Relaxed structures from a DFT study of interstitial H near the interface of Si4O5N2 on Si(001)

They can include metastable forms and reference structures, such as a clean host or a free molecule. Learned potentials proposed many of the starting structures, and made any amorphous part.

A periodic cell (H7N22O54Si154, charge -1), relaxed in HSE06:
237
Lattice="11.5491 0 0 0 11.5491 0 -0.5436 -0.5228 28.8671" pbc="T T T"
O 10.897 7.279 0.154
O 0.377 11.349 0.313
O 3.287 11.316 0.33
Si 10.285 11.414 0.508
Si 2.184 3.559 0.643
Si 9.286 3.83 0.575
O 5.135 6.027 0.603
Si 4.928 11.243 0.622
Si 4.559 7.536 0.667
Si 5.174 3.288 0.821
Si 9.456 7.442 0.991
Si 2.259 7.585 1.028
Si 1.83 11.349 1.124
Si 9.551 1.783 1.821
O 5.537 8.072 1.853
Si 5.452 5.235 2.042
Si 1.781 5.519 2.023
Si 9.541 9.573 1.961
Si 5.468 1.456 2.125
Si 1.828 1.828 2.225
Si 9.36 5.514 2.223
Si 5.517 9.663 2.292
Si 1.803 9.423 2.385
Si 7.567 1.718 3.259
Si 11.346 1.858 3.41
Si 7.374 5.603 3.417
Si 11.388 5.556 3.42
Si 7.604 9.651 3.389
Si 3.631 5.56 3.506
Si 11.323 9.454 3.517
Si 3.685 1.723 3.625
Si 3.674 9.568 3.744
Si 7.483 3.647 4.73
Si 7.485 7.608 4.701
Si 7.57 -0.065 4.816
Si 11.343 7.493 4.807
Si 11.351 11.449 4.782
Si 3.685 3.686 4.909
Si 11.367 3.704 4.853
Si 3.683 7.512 4.872
Si 3.629 11.452 5.052
Si 9.396 7.529 6.129
Si 9.465 -0.102 6.19
Si 1.733 3.685 6.23
Si 5.628 3.675 6.206
Si 9.405 3.702 6.152
Si 1.721 7.533 6.183
Si 5.627 7.555 6.179
Si 5.646 11.431 6.22
Si 1.654 -0.111 6.252
Si 5.635 5.626 7.546
Si 9.411 5.627 7.532
Si 1.697 9.475 7.528
Si 5.604 9.481 7.542
Si 9.435 9.476 7.498
Si 1.711 1.787 7.607
Si 5.611 1.778 7.587
Si 9.446 1.803 7.563
Si 1.734 5.628 7.573
Si 3.666 1.764 8.915
Si 7.526 1.781 8.928
Si 3.685 5.638 8.911
Si 7.525 5.624 8.935
Si 11.344 5.636 8.921
Si 3.637 9.5 8.861
Si 7.528 9.482 8.892
Si 11.345 9.489 8.895
Si 11.354 1.79 8.955
Si 3.644 7.602 10.247
Si -0.182 -0.155 10.299
Si 3.65 -0.161 10.269
Si 7.516 -0.149 10.27
Si -0.181 3.706 10.295
Si 3.674 3.687 10.26
Si 7.519 3.692 10.283
Si -0.183 7.593 10.265
Si 7.517 7.571 10.261
Si 5.577 -0.158 11.616
Si 9.429 -0.148 11.639
Si 9.44 3.648 11.629
Si 1.763 3.68 11.641
Si 5.587 3.691 11.631
Si 9.445 7.599 11.607
Si 5.572 7.653 11.591
Si 1.757 -0.161 11.675
Si 1.735 7.585 11.656
Si 9.491 5.624 12.854
Si 5.501 5.701 12.856
Si 5.573 1.741 12.986
Si 9.445 1.739 13.042
Si 1.749 1.77 13.046
Si 1.745 5.616 12.969
Si 9.411 9.503 13.016
Si 1.79 9.487 13.086
Si 5.618 9.533 13.057
Si 7.502 5.784 14.017
Si -0.205 5.498 14.288
Si 3.66 5.732 14.345
Si -0.217 9.499 14.342
Si -0.182 1.688 14.425
Si 7.479 1.722 14.366
Si 3.695 1.81 14.402
Si 3.745 9.546 14.486
Si 7.54 9.629 14.482
Si 7.317 3.87 15.262
Si -0.163 7.48 15.498
Si 7.516 7.547 15.565
Si 3.634 3.795 15.687
Si -0.098 -0.238 15.835
Si 3.654 -0.061 15.84
Si 11.241 3.602 15.774
Si 3.753 7.602 15.846
Si 7.61 -0.021 16.038
Si 9.05 3.862 16.729
Si 5.61 4.451 16.781
Si 9.473 7.09 16.758
Si 5.764 6.81 16.925
Si 1.682 7.244 16.881
H 1.765 1.817 16.974
Si 1.73 3.307 16.981
Si 1.799 10.693 17.013
H 1.742 5.761 17.112
Si 5.54 -0.046 17.282
Si 9.702 -0.053 17.437
N 9.304 5.428 17.394
O 8.275 2.762 17.747
O 5.35 10.102 18.183
O 6.022 3.942 18.32
O 1.282 7.831 18.345
N 5.633 1.335 18.413
N 9.743 7.631 18.398
O 9.475 10.226 18.429
O 10.202 1.112 18.514
O 6.297 6.97 18.477
Si 6.879 2.587 18.58
O 1.977 3.703 18.562
Si 9.705 6.009 18.933
Si 1.828 -0.119 19.256
Si 9.385 8.943 19.403
O 11.122 5.454 19.471
Si 4.407 9.928 19.52
N 3.547 -0.116 19.582
O 3.416 8.639 19.587
Si 4.522 1.295 19.774
Si 1.806 8.37 19.755
N 1.039 1.452 19.87
Si 7.144 7.063 19.857
Si 10.87 1.3 19.995
Si 1.907 2.997 20.025
N 7.798 8.665 19.997
O 7.395 2.304 20.081
N 8.485 5.924 20.112
N 1.215 9.977 20.145
N 3.466 2.489 20.579
O 1.373 7.079 20.747
O 10.361 9.034 20.747
O 7.556 -0.316 20.812
Si 0.452 5.687 20.815
O 5.404 9.706 20.78
O 10.604 -0.012 20.888
O 10.161 2.474 20.881
H 6.146 6.838 20.907
O 1.307 4.261 20.967
Si 7 9.733 21.047
Si 7.04 1.175 21.207
Si -0.11 10.194 21.191
N 5.363 1.142 21.323
Si 9.013 5.634 21.713
N 10.743 5.864 22.029
H 2.918 0.462 22.086
Si 3.873 1.571 22.056
Si 9.259 2.649 22.235
O 8.644 4.139 22.202
O 7.988 1.651 22.427
O 8.078 6.659 22.561
O 7.289 9.242 22.582
O 0.458 10.385 22.714
Si 7.207 7.794 23.297
O 5.619 7.411 23.366
O 3.944 2.018 23.63
O 10.159 2.409 23.552
H 1.294 4.786 23.706
Si 10.944 6.157 23.711
O 10.783 7.738 24.083
Si 0.979 10.89 24.179
H 7.065 4.376 24.333
N 0.839 5.453 24.312
O 3.213 8.074 24.346
O 2.488 -0.067 24.372
O 9.635 5.531 24.458
O 0.045 0.553 24.685
Si 4.695 7.501 24.688
Si 3.569 1.031 24.901
Si 10.459 1.66 24.944
N 7.809 7.741 24.906
N 0.868 9.475 25.137
N 7.101 4.946 25.166
Si 8.371 6.087 25.303
Si 10.895 8.746 25.349
O 4.89 0.249 25.42
O 4.598 6.019 25.376
Si 2.182 8.488 25.548
O 9.772 9.899 25.457
O 9.183 0.906 25.601
N 5.36 8.609 25.824
O 10.945 2.785 25.986
Si 1.332 5.539 25.96
Si 7.041 8.823 26.024
N 7.253 10.545 26.029
O 3.035 1.955 26.118
Si 5.731 5.139 26.165
O 1.798 7.063 26.221
Si 8.882 11.007 26.252
O 2.464 4.464 26.387
Si 5.906 -0.094 26.651
O 10.88 7.906 26.725
O 2.946 9.358 26.662
N 5.09 3.671 26.794
N 8.86 6.159 26.929
Si 3.394 3.286 27.003
N -0.011 5.247 27.003
Si 4.44 9.088 27.177
O 6.449 1.287 27.301
Si -0.419 3.612 27.349
O 6.291 6.02 27.419
Si 10.447 6.504 27.418
O 7.439 8.373 27.539
O 9.205 11.013 27.845
Si 6.06 2.744 27.927
Si 7.621 6.793 27.934
N 5.08 10.527 27.883
O 0.705 2.833 28.196
O 4.365 7.888 28.238
O 9.88 3.602 28.341
O 7.423 3.409 28.482
H 1.199 7.298 28.538
N 3.176 2.989 28.718

A periodic cell (H7N22O54Si154, net moment 1 μB), relaxed in HSE06:
237
Lattice="11.5491 0 0 0 11.5491 0 -0.5436 -0.5228 28.8671" pbc="T T T"
O 10.91 7.285 0.153
O 0.387 11.342 0.317
O 3.298 11.311 0.336
Si 10.295 11.412 0.51
Si 2.196 3.557 0.644
Si 9.296 3.831 0.578
O 5.154 6.025 0.606
Si 4.938 11.243 0.629
Si 4.571 7.531 0.671
Si 5.186 3.289 0.821
Si 9.469 7.438 0.992
Si 2.271 7.574 1.031
Si 1.84 11.342 1.127
Si 9.56 1.78 1.822
O 5.548 8.067 1.857
Si 5.465 5.231 2.046
Si 1.791 5.51 2.029
Si 9.549 9.567 1.962
Si 5.477 1.456 2.127
Si 1.837 1.823 2.226
Si 9.369 5.51 2.228
Si 5.527 9.658 2.296
Si 1.812 9.413 2.385
Si 7.577 1.709 3.261
Si 11.354 1.848 3.412
Si 11.397 5.543 3.425
Si 7.385 5.593 3.423
Si 7.613 9.64 3.391
Si 3.641 5.548 3.51
Si 11.332 9.441 3.516
Si 3.693 1.714 3.628
Si 3.681 9.556 3.745
Si 7.492 3.634 4.734
Si 7.492 7.597 4.705
Si 7.578 -0.078 4.817
Si 11.351 7.48 4.807
Si 11.359 11.435 4.78
Si 3.695 3.672 4.915
Si 11.374 3.69 4.859
Si 3.69 7.499 4.872
Si 3.636 11.439 5.052
Si 9.404 7.511 6.129
Si 1.741 3.668 6.234
Si 5.639 3.655 6.215
Si 9.41 3.684 6.159
Si 1.728 7.515 6.183
Si 5.633 7.537 6.179
Si 5.653 11.411 6.219
Si 9.474 11.428 6.189
Si 1.661 11.42 6.251
Si 5.643 5.609 7.549
Si 9.414 5.611 7.537
Si 1.703 9.456 7.527
Si 5.609 9.46 7.542
Si 9.444 9.455 7.497
Si 1.717 1.766 7.609
Si 5.622 1.751 7.592
Si 9.451 1.778 7.566
Si 1.739 5.612 7.575
Si 3.673 1.736 8.915
Si 7.535 1.743 8.937
Si 3.692 5.615 8.912
Si 7.529 5.609 8.944
Si 11.349 5.614 8.922
Si 3.641 9.474 8.861
Si 7.536 9.455 8.888
Si 11.353 9.464 8.895
Si 11.359 1.763 8.955
Si 3.653 7.578 10.249
Si -0.18 -0.183 10.3
Si -0.18 3.68 10.29
Si 3.679 3.66 10.255
Si 7.519 3.665 10.274
Si -0.177 7.569 10.268
Si 7.528 7.558 10.276
Si 3.652 11.359 10.27
Si 7.524 11.353 10.282
Si 5.575 -0.191 11.621
Si 1.766 3.641 11.63
Si 9.435 3.629 11.616
Si 5.592 3.668 11.622
Si 5.577 7.638 11.602
Si 9.46 7.583 11.626
Si 1.757 -0.195 11.675
Si 9.441 -0.192 11.653
Si 1.742 7.539 11.654
Si 5.517 5.677 12.847
Si 9.493 5.596 12.852
Si 1.74 1.731 13.044
Si 5.575 1.717 12.973
Si 9.419 1.719 13.017
Si 1.752 5.565 12.965
Si 1.796 9.443 13.076
Si 5.62 9.513 13.087
Si 9.441 9.473 13.067
Si 7.508 5.767 14.019
Si -0.197 5.406 14.275
Si 3.673 5.655 14.328
Si -0.218 1.635 14.388
Si 7.471 1.707 14.363
Si 3.697 1.754 14.383
Si -0.162 9.383 14.396
Si 3.724 9.455 14.501
Si 7.548 9.618 14.507
Si 7.313 3.851 15.257
Si -0.139 7.334 15.55
Si 7.51 7.533 15.569
Si 3.665 3.728 15.686
Si -0.19 -0.271 15.807
Si 3.722 -0.119 15.815
Si 11.216 3.519 15.775
Si 3.741 7.49 15.854
Si 7.609 -0.016 16.052
Si 9.036 3.853 16.732
Si 5.621 4.442 16.785
Si 9.455 7.077 16.767
Si 1.699 3.926 16.912
Si 5.771 6.796 16.945
Si 1.732 0.15 17.037
H 1.708 1.661 16.95
Si 1.685 7.264 17.002
Si 5.562 -0.031 17.314
N 9.253 5.42 17.398
Si 9.674 -0.038 17.471
O 8.285 2.745 17.754
H 1.81 6.028 17.825
O 1.324 8.438 18.106
O 5.339 10.133 18.223
O 6.039 3.954 18.328
N 5.635 1.359 18.422
N 9.73 7.629 18.408
O 9.451 10.234 18.444
O 10.241 1.113 18.533
O 1.99 3.606 18.494
O 6.283 6.985 18.496
Si 6.891 2.599 18.593
Si 9.65 6.001 18.934
Si 1.828 0.014 19.394
O 11.073 5.422 19.436
Si 9.371 8.947 19.415
N 3.549 -0.058 19.613
O 3.388 8.72 19.61
Si 4.409 9.981 19.569
Si 1.761 8.542 19.661
Si 4.533 1.355 19.791
Si 7.119 7.082 19.886
Si 10.843 1.35 20.041
N 1.019 1.527 19.977
Si 1.917 3.058 20.02
N 7.787 8.682 20.022
O 7.401 2.322 20.092
N 8.454 5.933 20.126
N 1.186 10.113 20.157
O 1.285 7.171 20.487
N 3.472 2.549 20.579
Si 0.424 5.753 20.743
O 10.371 9.074 20.739
O 7.55 -0.284 20.832
O 5.402 9.742 20.82
O 10.555 0.046 20.94
O 10.128 2.536 20.889
O 1.344 4.371 20.894
H 6.114 6.864 20.929
Si 7.004 9.762 21.079
Si 7.04 1.207 21.232
Si -0.146 10.258 21.221
N 5.362 1.194 21.336
Si 9.016 5.675 21.725
N 10.76 5.922 21.999
H 2.901 0.534 22.086
Si 3.874 1.629 22.074
O 8.65 4.187 22.236
Si 9.249 2.693 22.266
O 7.977 1.696 22.451
O 8.091 6.719 22.548
O 7.299 9.283 22.609
O 0.451 10.411 22.727
Si 7.217 7.829 23.317
O 5.632 7.439 23.369
O 3.954 2.05 23.646
O 10.167 2.428 23.56
H 1.281 4.78 23.706
Si 10.964 6.192 23.698
O 10.807 7.771 24.07
Si 0.987 10.914 24.196
H 7.078 4.391 24.325
N 0.852 5.475 24.299
O 3.225 8.09 24.346
O 2.498 -0.044 24.361
O 9.645 5.568 24.428
O 0.055 0.578 24.695
Si 4.706 7.514 24.693
Si 3.579 1.046 24.912
N 7.824 7.758 24.917
Si 10.463 1.677 24.957
N 0.882 9.496 25.143
N 7.116 4.96 25.158
Si 8.385 6.101 25.302
O 4.898 0.258 25.422
O 4.612 6.027 25.368
Si 10.908 8.766 25.352
O 9.785 9.918 25.454
O 9.186 0.919 25.602
Si 2.195 8.502 25.551
N 5.372 8.615 25.834
O 10.945 2.805 25.992
Si 1.343 5.551 25.955
Si 7.051 8.832 26.041
N 7.262 10.552 26.036
O 3.041 1.963 26.128
Si 5.744 5.146 26.16
O 1.805 7.076 26.213
Si 8.889 11.018 26.256
O 2.475 4.474 26.377
Si 5.913 -0.087 26.657
O 10.888 7.915 26.719
O 2.958 9.368 26.667
N 5.101 3.68 26.792
N 8.875 6.164 26.925
Si 3.405 3.299 27.006
N 0.002 5.258 27
Si 4.45 9.093 27.187
O 6.458 1.295 27.3
Si -0.407 3.626 27.358
O 6.304 6.027 27.414
Si 10.461 6.514 27.418
O 7.454 8.376 27.551
O 9.218 11.02 27.847
Si 6.072 2.752 27.926
Si 7.635 6.792 27.935
N 5.09 10.532 27.889
O 0.719 2.84 28.193
O 4.371 7.89 28.243
O 9.899 3.618 28.356
O 7.438 3.413 28.477
H 1.214 7.282 28.539
N 3.187 2.998 28.72

A periodic cell (H13N44O108Si308, net moment 1 μB), relaxed in HSE06:
473
Lattice="11.5491 11.5491 0 -11.5491 11.5491 0 -0.5436 -0.5228 28.8671" pbc="T T T"
O -0.633 7.277 0.15
O -0.637 18.842 0.171
O -11.159 11.35 0.331
O -8.248 11.314 0.346
O 0.391 11.349 0.328
O 3.303 11.318 0.351
Si -1.251 11.416 0.519
Si 10.298 11.418 0.525
Si -2.244 3.829 0.572
O 5.153 6.031 0.619
Si -6.607 11.244 0.634
Si 4.943 11.25 0.64
Si -2.252 15.384 0.59
O 5.155 17.577 0.613
Si 2.201 3.563 0.663
Si -6.974 7.535 0.677
Si 4.576 7.539 0.683
Si 2.193 15.111 0.654
Si -6.361 14.841 0.831
Si 5.183 14.84 0.831
Si -2.072 7.44 0.992
Si 2.276 7.582 1.042
Si -2.079 18.996 1.008
Si 2.275 19.13 1.042
Si -9.705 11.348 1.14
Si 1.843 11.349 1.14
Si -1.986 13.333 1.832
Si 9.565 13.336 1.832
O -5.992 8.072 1.858
O 5.555 8.074 1.868
Si 1.798 5.519 2.043
Si -1.993 9.569 1.967
Si 9.553 9.575 1.978
Si 1.792 17.067 2.039
Si -6.066 13.008 2.135
Si 5.483 13.011 2.14
Si -6.082 16.784 2.057
Si 5.468 16.784 2.053
Si -2.166 5.512 2.225
Si -9.704 13.377 2.242
Si 1.84 13.379 2.239
Si -2.179 17.066 2.239
Si -6.015 9.661 2.302
Si 5.533 9.664 2.307
Si 1.816 9.42 2.397
Si 1.816 20.968 2.397
Si -3.969 13.264 3.27
Si 7.582 13.267 3.272
Si -0.189 1.856 3.423
Si -4.153 5.596 3.422
Si -0.147 5.552 3.435
Si -3.93 9.644 3.396
Si 7.616 9.648 3.403
Si -0.191 13.405 3.422
Si -4.162 17.149 3.434
Si -0.151 17.101 3.436
Si 3.647 5.555 3.522
Si -0.212 9.448 3.525
Si 3.646 17.104 3.517
Si -0.211 20.998 3.528
Si -7.847 13.268 3.639
Si 3.697 13.271 3.638
Si -7.86 9.561 3.752
Si 3.687 9.563 3.755
Si -4.048 7.602 4.709
Si 7.495 7.606 4.716
Si -4.053 15.191 4.744
Si 7.499 15.193 4.742
Si -0.193 7.489 4.818
Si -0.185 11.443 4.789
Si 11.364 11.444 4.791
Si -3.966 11.477 4.823
Si 7.581 11.481 4.827
Si -0.195 19.039 4.82
Si -0.17 3.699 4.868
Si 3.695 7.508 4.883
Si -7.849 15.227 4.926
Si -0.172 15.247 4.868
Si 3.699 15.23 4.924
Si 3.698 19.056 4.882
Si -7.906 11.444 5.06
Si 3.64 11.447 5.061
Si -2.14 7.521 6.138
Si -2.143 19.073 6.141
Si -2.134 3.694 6.168
Si 1.747 3.677 6.243
Si -5.907 7.547 6.187
Si 1.734 7.527 6.193
Si 5.636 7.548 6.191
Si -5.889 11.418 6.226
Si -2.071 11.437 6.196
Si 5.656 11.422 6.228
Si 9.477 11.438 6.197
Si -5.905 15.213 6.223
Si -2.136 15.241 6.168
Si 1.746 15.226 6.242
Si 5.645 15.216 6.22
Si 1.734 19.075 6.19
Si -9.881 11.43 6.258
Si 1.666 11.429 6.26
Si -2.128 5.622 7.545
Si -2.099 9.468 7.506
Si 1.708 9.468 7.539
Si 9.442 9.47 7.51
Si -2.131 17.171 7.544
Si 1.71 21.016 7.534
Si 1.723 1.775 7.617
Si -5.9 5.62 7.556
Si 1.745 5.622 7.584
Si -5.927 9.472 7.553
Si 5.611 9.473 7.552
Si -5.923 13.307 7.598
Si -2.096 13.335 7.575
Si 1.722 13.324 7.616
Si 5.625 13.312 7.598
Si 9.455 13.336 7.574
Si -5.903 17.168 7.557
Si 1.745 17.171 7.582
Si -0.194 5.626 8.93
Si 3.697 5.626 8.92
Si -7.899 9.487 8.865
Si -4.001 9.474 8.903
Si -0.191 9.478 8.906
Si 3.646 9.489 8.874
Si 7.532 9.475 8.902
Si -7.87 13.295 8.922
Si -4.012 13.3 8.945
Si 3.678 13.296 8.922
Si 7.538 13.305 8.943
Si -4.016 17.171 8.949
Si -0.196 17.175 8.926
Si 3.699 17.175 8.916
Si -0.192 21.026 8.898
Si -0.186 1.774 8.961
Si -4.014 5.622 8.95
Si -0.186 13.323 8.96
Si -7.888 7.59 10.25
Si -4.023 3.677 10.279
Si -0.173 3.691 10.296
Si -4.011 7.572 10.281
Si -0.172 7.581 10.276
Si 3.658 7.59 10.258
Si 7.526 7.572 10.28
Si -11.726 11.377 10.305
Si -7.888 11.37 10.277
Si -4.012 11.372 10.307
Si -0.174 11.382 10.312
Si 3.656 11.375 10.284
Si 7.516 11.376 10.301
Si -7.864 15.219 10.262
Si -4.028 15.225 10.276
Si -0.174 15.24 10.293
Si 3.685 15.22 10.26
Si -0.175 19.131 10.268
Si -2.107 3.642 11.62
Si 1.772 3.652 11.636
Si -2.081 7.597 11.634
Si -5.964 7.654 11.601
Si 5.579 7.652 11.611
Si -5.969 11.367 11.635
Si -5.952 15.23 11.627
Si -2.111 15.187 11.613
Si 1.771 15.203 11.633
Si 5.599 15.227 11.625
Si -2.089 19.148 11.621
Si 1.747 19.102 11.647
Si 1.747 7.553 11.661
Si -9.786 11.366 11.675
Si -2.089 11.387 11.682
Si 1.761 11.374 11.687
Si 5.567 11.388 11.652
Si 9.442 11.37 11.657
Si -6.007 5.691 12.835
Si -2.067 17.157 12.832
Si -2.046 5.609 12.858
Si 5.522 5.689 12.855
Si -2.127 1.731 13.019
Si 1.76 5.578 12.97
Si -9.802 13.289 13.046
Si -5.961 13.281 12.979
Si 5.558 13.302 13.013
Si 1.756 17.132 12.957
Si -9.748 9.452 13.072
Si -5.929 9.517 13.1
Si -2.098 9.489 13.075
Si 1.803 9.459 13.082
Si 5.624 9.528 13.099
Si 9.442 9.485 13.067
Si -2.101 13.305 13.053
Si 1.745 13.301 13.057
Si -4.029 5.776 14.026
Si -4.036 17.322 14.022
Si -0.214 16.98 14.242
Si -0.187 5.421 14.279
Si 3.676 5.67 14.335
Si 3.699 17.217 14.296
Si -0.215 1.645 14.386
Si -0.153 9.41 14.404
Si -7.844 13.313 14.382
Si -4.066 13.274 14.371
Si -0.181 13.252 14.44
Si 7.477 13.268 14.37
Si 3.669 13.36 14.434
Si -0.157 20.948 14.386
Si -7.833 9.446 14.512
Si 3.728 9.478 14.51
Si -3.994 9.628 14.508
Si 7.555 9.622 14.513
Si -4.234 3.859 15.263
Si -4.218 15.413 15.271
Si -0.131 18.9 15.524
Si -0.127 7.354 15.551
Si -4.028 7.547 15.572
Si -4.021 19.083 15.574
Si 3.665 3.737 15.688
Si 3.604 15.359 15.737
Si -0.329 3.527 15.774
Si -11.743 11.285 15.798
Si -0.179 11.312 15.814
Si -7.812 11.432 15.802
Si 3.722 11.457 15.825
Si -0.266 15.161 15.829
Si -7.812 7.463 15.856
Si 3.753 7.508 15.861
Si -3.929 11.541 16.052
Si 7.612 11.538 16.056
Si -2.508 3.862 16.733
Si -2.486 15.408 16.741
Si -2.08 7.09 16.767
Si -5.924 15.992 16.786
Si 5.616 15.998 16.782
Si -2.072 18.62 16.769
Si 1.699 3.929 16.916
Si -5.769 6.799 16.937
Si 5.783 6.798 16.946
Si 1.689 18.425 16.912
Si 1.696 7.279 17.003
Si -9.805 11.695 17.006
Si 1.738 11.749 17.045
H -9.84 13.204 16.956
H 1.721 13.25 16.998
Si 1.699 15.929 17.055
Si -5.976 11.51 17.306
Si 5.566 11.528 17.318
N -2.282 5.431 17.392
N -2.265 16.97 17.42
Si -1.868 11.522 17.473
Si 9.673 11.506 17.468
O -3.256 2.758 17.761
H 1.818 6.029 17.809
O -3.26 14.297 17.753
O 1.329 8.442 18.115
O -6.193 10.118 18.206
O 5.343 10.142 18.225
O 1.39 19.381 18.221
O -5.512 15.496 18.329
O 6.042 15.513 18.327
N -1.797 7.635 18.409
O -2.086 10.24 18.442
O 9.457 10.232 18.448
N -5.912 12.895 18.421
N 5.641 12.918 18.426
N -1.808 19.185 18.404
O -1.306 1.105 18.529
O 1.991 3.575 18.491
O -5.26 6.989 18.491
O 6.3 6.979 18.497
O -1.305 12.673 18.536
Si -4.656 14.142 18.591
Si 6.897 14.159 18.597
O 1.985 15.297 18.551
Si -1.882 6.006 18.93
Si -1.864 17.564 18.953
O -0.464 5.417 19.431
Si -2.163 8.953 19.414
Si -9.708 11.495 19.352
Si 1.836 11.575 19.395
Si -2.175 20.49 19.415
Si -7.124 9.947 19.548
O -0.431 17.019 19.472
O -8.133 8.675 19.562
O 3.395 8.725 19.614
Si 4.415 9.989 19.572
N -7.994 11.449 19.605
N 3.556 11.5 19.617
Si 1.769 8.543 19.669
Si 1.81 19.927 19.676
Si -7.015 12.871 19.789
Si 4.538 12.914 19.793
Si -4.418 7.079 19.877
Si -4.416 18.627 19.888
Si -0.687 1.304 20.036
N 1.038 1.469 19.957
Si 1.919 3.018 20.013
N -3.747 8.677 20.015
N 7.79 8.683 20.022
N -10.364 9.991 20.038
Si -0.696 12.916 20.04
N 1.029 13.101 19.962
Si 1.921 14.637 20.034
N -3.082 5.934 20.118
O -4.149 13.862 20.09
O 7.407 13.875 20.096
N -3.072 17.489 20.137
N 1.197 10.12 20.163
O 1.298 7.16 20.486
N -8.076 14.066 20.576
N 3.479 14.111 20.577
Si 0.437 5.737 20.74
O -1.17 9.086 20.742
O 1.348 18.675 20.68
O -1.173 20.57 20.741
O -6.138 9.715 20.805
O 5.407 9.747 20.823
O -3.994 11.252 20.824
O 7.553 11.265 20.835
Si 0.433 17.283 20.823
O -1.398 2.478 20.903
O 1.342 4.339 20.884
H -5.42 6.86 20.922
H 6.127 6.854 20.929
O 10.6 11.526 20.906
O -0.974 11.611 20.941
O -1.42 14.095 20.892
O 1.325 15.888 20.977
Si -4.537 9.75 21.072
Si 7.009 9.762 21.081
Si -0.135 10.269 21.224
Si -4.505 12.742 21.228
Si 7.044 12.758 21.234
Si -0.099 21.733 21.17
N -6.184 12.715 21.333
N 5.365 12.75 21.339
Si -2.522 5.669 21.717
Si -2.542 17.214 21.743
N -0.777 5.916 21.996
N -0.807 17.448 22.039
H -8.637 12.054 22.086
H 2.897 12.099 22.086
Si -7.67 13.153 22.072
Si 3.877 13.188 22.075
O -2.881 4.175 22.209
O -2.919 15.725 22.244
Si -2.289 2.68 22.265
Si -2.303 14.237 22.27
O -3.567 13.229 22.447
O -3.452 6.706 22.547
O 7.983 13.239 22.455
O -4.244 9.271 22.603
O 7.302 9.277 22.611
O -3.469 18.256 22.566
O -11.002 10.361 22.658
O 0.455 10.418 22.734
Si -4.326 7.819 23.314
Si 7.214 7.827 23.327
O -5.912 7.431 23.37
O 5.628 7.442 23.38
O -1.386 2.444 23.574
O -7.594 13.587 23.642
O -1.385 13.973 23.565
H 1.272 4.763 23.713
Si -0.58 6.189 23.696
O 3.957 13.603 23.65
H 1.262 16.311 23.728
Si -0.599 17.727 23.73
O -0.737 7.768 24.067
O -0.759 19.306 24.097
Si -10.543 10.887 24.15
Si 0.991 10.917 24.205
H -4.474 4.385 24.33
N 0.857 5.473 24.298
O -8.318 8.085 24.344
N 0.844 17.016 24.319
O -1.9 5.565 24.426
O 3.225 8.094 24.357
O -9.045 11.497 24.363
O 2.503 11.508 24.369
H -4.469 15.936 24.353
O -1.915 17.101 24.458
O 0.039 0.541 24.605
Si -6.838 7.509 24.694
Si 4.705 7.52 24.707
O 0.06 12.131 24.707
Si -1.065 1.66 24.944
N -3.722 7.754 24.916
Si -7.966 12.589 24.913
Si 3.582 12.6 24.917
N -3.73 19.31 24.929
Si -1.086 13.228 24.965
N 0.882 9.496 25.149
N 0.884 21.036 25.123
N -4.431 4.955 25.161
N -4.437 16.512 25.181
Si -3.161 6.095 25.301
Si -3.17 17.653 25.323
O -6.934 6.023 25.37
O 4.61 6.036 25.389
Si -0.64 8.761 25.351
O -6.646 11.804 25.425
O 4.903 11.816 25.431
Si -0.638 20.313 25.366
Si -9.35 8.499 25.545
O -1.763 9.914 25.46
O 9.787 9.914 25.472
Si 2.193 8.501 25.562
O -2.36 12.466 25.61
O 9.212 12.466 25.617
N -6.175 8.612 25.835
N 5.371 8.625 25.843
O -0.532 2.762 25.985
Si 1.343 5.545 25.956
Si -4.494 8.829 26.04
N -4.284 10.55 26.041
N 7.267 10.56 26.045
O -0.61 14.36 26
Si 1.343 17.101 25.97
Si 7.051 8.84 26.051
O -8.501 13.509 26.13
O 3.041 13.517 26.133
Si -5.804 5.145 26.165
O 1.803 7.071 26.218
Si -5.809 16.702 26.18
O 1.809 18.626 26.217
Si -2.656 11.015 26.263
Si 8.896 11.02 26.27
O 2.474 4.468 26.382
O 2.475 16.026 26.393
O -0.66 7.904 26.714
O -8.591 9.369 26.661
O 2.954 9.365 26.681
Si -5.633 11.461 26.661
Si 5.917 11.469 26.666
O -0.647 19.474 26.741
N -6.448 15.232 26.805
N 5.101 15.23 26.802
N -2.674 6.157 26.925
N -2.672 17.728 26.943
N -0.001 5.243 26.995
Si -8.143 14.845 27.013
Si 3.405 14.849 27.016
N 0.002 16.813 27.017
Si -7.1 9.093 27.187
Si 4.449 9.1 27.198
Si -0.398 3.605 27.349
O -5.091 12.844 27.306
O 6.465 12.85 27.311
O -5.244 6.028 27.417
Si -1.087 6.503 27.415
Si -0.41 15.18 27.367
O -5.244 17.582 27.433
Si -1.085 18.072 27.435
O -4.089 8.374 27.55
O 7.45 8.386 27.563
Si -3.911 6.791 27.936
N -6.459 10.532 27.892
N 5.09 10.541 27.898
O -2.327 11.018 27.854
O 9.219 11.022 27.862
Si -5.476 14.301 27.936
Si 6.069 14.305 27.939
Si -3.915 18.353 27.952
O 0.714 2.842 28.223
O -7.181 7.892 28.246
O 0.715 14.392 28.204
O -1.673 3.579 28.307
O 4.377 7.898 28.256
O -1.653 15.175 28.366
O -4.125 3.426 28.506
O -4.111 14.962 28.489
H 1.216 7.288 28.551
H 1.218 18.841 28.55
N -8.361 14.548 28.729
N 3.185 14.548 28.73
